Relaxed surfaces of PtPd2Al6 (I4/mcm)

Miller indices refer to the conventional cell with roughly a = 6.0 Å, c = 15.9 Å. A slab's termination, or an adsorbate's site, needn't be the most stable one. Unless it was free, the lattice is the bulk crystal's, which may come from another functional.

A (001) slab (12 Al, 4 Pd and 2 Pt atoms), relaxed in RPBE with the first 8 atoms held:
18
Lattice="6.0915 0 0 0 6.0915 0 0 0 20.9937" pbc="T T F"
Pd 0 0 5.866
Pd 3.046 3.046 5.866
Al 1.987 1.059 7.146
Al 5.033 1.987 7.146
Al 1.059 4.104 7.146
Al 4.104 5.033 7.146
Pd 0 0 8.574
Pd 3.046 3.046 8.574
Al 4.02 0.974 9.88
Al 0.974 2.072 9.88
Al 5.117 4.02 9.88
Al 2.072 5.117 9.88
Pt 0 0 11.362
Pt 3.046 3.046 11.362
Al 2.12 0.926 12.335
Al 5.166 2.12 12.335
Al 0.926 3.972 12.335
Al 3.972 5.166 12.335

A (001) slab (12 Al, 4 Pd and 2 Pt atoms), relaxed in RPBE with the first 10 atoms held:
18
Lattice="6.0915 0 0 0 6.0915 0 0 0 20.9937" pbc="T T F"
Al 2.121 0.924 6.112
Al 5.167 2.121 6.112
Al 0.924 3.97 6.112
Al 3.97 5.167 6.112
Pt 0 0 7.098
Pt 3.046 3.046 7.098
Al 4.027 0.982 8.539
Al 0.982 2.064 8.539
Al 5.11 4.027 8.539
Al 2.064 5.11 8.539
Pd 0 0 9.866
Pd 3.046 3.046 9.866
Al 1.994 1.052 11.314
Al 5.04 1.994 11.314
Al 1.052 4.098 11.314
Al 4.098 5.04 11.314
Pd 0 0 12.583
Pd 3.046 3.046 12.583

A (001) slab with CO added as an adsorbate (12 Al, 1 C, 1 O, 4 Pd and 2 Pt atoms), relaxed in RPBE with the first 10 atoms held:
20
Lattice="6.0915 0 0 0 6.0915 0 0 0 20.9937" pbc="T T F"
Al 2.121 0.924 6.112
Al 5.167 2.121 6.112
Al 0.924 3.97 6.112
Al 3.97 5.167 6.112
Pt 0 0 7.098
Pt 3.046 3.046 7.098
Al 4.027 0.982 8.539
Al 0.982 2.064 8.539
Al 5.11 4.027 8.539
Al 2.064 5.11 8.539
Pd 3.046 3.048 9.912
Pd 0.001 6.091 9.867
Al 2.005 1.041 11.263
Al 5.054 2.005 11.262
Al 1.045 4.093 11.27
Al 4.094 5.05 11.268
Pd 0.003 0.005 12.566
Pd 3.049 3.046 12.623
C 3.048 3.05 14.578
O 3.05 3.05 15.732

A (001) slab with CO added as an adsorbate (12 Al, 1 C, 1 O, 4 Pd and 2 Pt atoms), relaxed in RPBE with the first 10 atoms held:
20
Lattice="6.0915 0 0 0 6.0915 0 0 0 20.9937" pbc="T T F"
Al 2.121 0.924 6.112
Al 5.167 2.121 6.112
Al 0.924 3.97 6.112
Al 3.97 5.167 6.112
Pt 0 0 7.098
Pt 3.046 3.046 7.098
Al 4.027 0.982 8.539
Al 0.982 2.064 8.539
Al 5.11 4.027 8.539
Al 2.064 5.11 8.539
Pd 3.044 3.06 9.914
Pd 0.014 6.09 9.914
Al 0.653 3.699 10.849
Al 2.032 1.059 11.252
Al 4.104 5.078 11.252
Al 4.81 1.764 11.397
Pd 2.503 3.523 12.58
Pd 0.478 5.548 12.58
C 1.642 4.688 14.091
O 1.767 4.813 15.246
